Relaxed point defects in SeLi4Te2LaSbCa (P3m1)

Each is one defect in a periodic cell, named by the atoms that it adds and removes. Nearby atoms may have rearranged, and its site needn't be the most stable one. Unless it was free, the lattice is the bulk crystal's, which may come from another functional.

One Se vacancy (Ca7La7Li28Sb7Se6Te14), relaxed in r2SCAN+rVV10:
69
Lattice="9.0234 7.8145 0 -6.7676 -19.5362 0 -9.0234 -7.8145 -14.6582" pbc="T T T"
Se -13.519 -23.425 -14.639
Se -11.303 -19.532 -14.639
Se -9.034 -15.608 -14.638
Se -6.759 -11.745 -14.639
Se -4.488 -7.816 -14.638
Se -2.269 -3.927 -14.638
Li -9.116 -20.889 -13.941
Li -11.298 -16.914 -13.907
Li -6.765 -16.826 -13.941
Li -9.029 -13.049 -13.907
Li -4.512 -13.024 -13.923
Li -6.678 -9.171 -13.941
Li -4.487 -5.202 -13.907
Li 0 0 -12.277
Li -11.282 -19.529 -12.097
Li -9.027 -15.636 -12.096
Li -4.504 -15.63 -12.097
Li -6.772 -11.728 -12.097
Li -4.516 -7.808 -12.096
Li -2.248 -3.907 -12.096
Te -9.01 -20.828 -11.124
Te -6.765 -16.949 -11.124
Te -9.025 -13.03 -11.087
Te -4.512 -13.024 -11.091
Te -6.784 -9.111 -11.124
Te -2.26 -9.113 -11.087
Te -4.506 -5.208 -11.087
La -11.271 -22.135 -9.007
La -9.012 -18.237 -9.016
La -6.766 -14.336 -9.007
La -4.521 -10.416 -9.007
La -2.256 -6.512 -8.988
La -0.002 -2.593 -9.016
La 2.247 1.295 -9.016
Sb -4.509 -15.635 -7.253
Sb -6.775 -11.721 -7.253
Sb -2.252 -11.716 -7.253
Sb -4.52 -7.816 -7.243
Sb 0.005 -7.821 -7.243
Sb -2.253 -3.9 -7.243
Sb 0 0 -7.244
Ca -9.017 -20.83 -5.386
Ca -6.763 -16.941 -5.386
Ca -4.512 -13.024 -5.409
Ca -2.248 -9.121 -5.394
Ca -0.001 -5.201 -5.394
Ca 2.246 -1.301 -5.386
Ca 4.504 2.6 -5.394
Te -2.26 -14.329 -3.547
Te -4.508 -10.422 -3.547
Te 0.014 -10.425 -3.502
Te -2.256 -6.512 -3.544
Te 2.256 -6.507 -3.547
Te -0.002 -2.59 -3.502
Te 2.244 1.293 -3.502
Li -4.519 -15.625 -2.601
Li -2.255 -11.73 -2.601
Li 0.003 -7.806 -2.599
Li -2.265 -3.909 -2.599
Li 2.262 -3.903 -2.601
Li 4.518 -0.007 -2.599
Li 0 0 -2.48
Li -2.28 -14.336 -0.808
Li -0.099 -10.36 -0.766
Li -2.256 -6.512 -0.797
Li 2.26 -6.486 -0.808
Li -0.002 -2.72 -0.766
Li 4.532 -2.621 -0.808
Li 2.357 1.359 -0.766
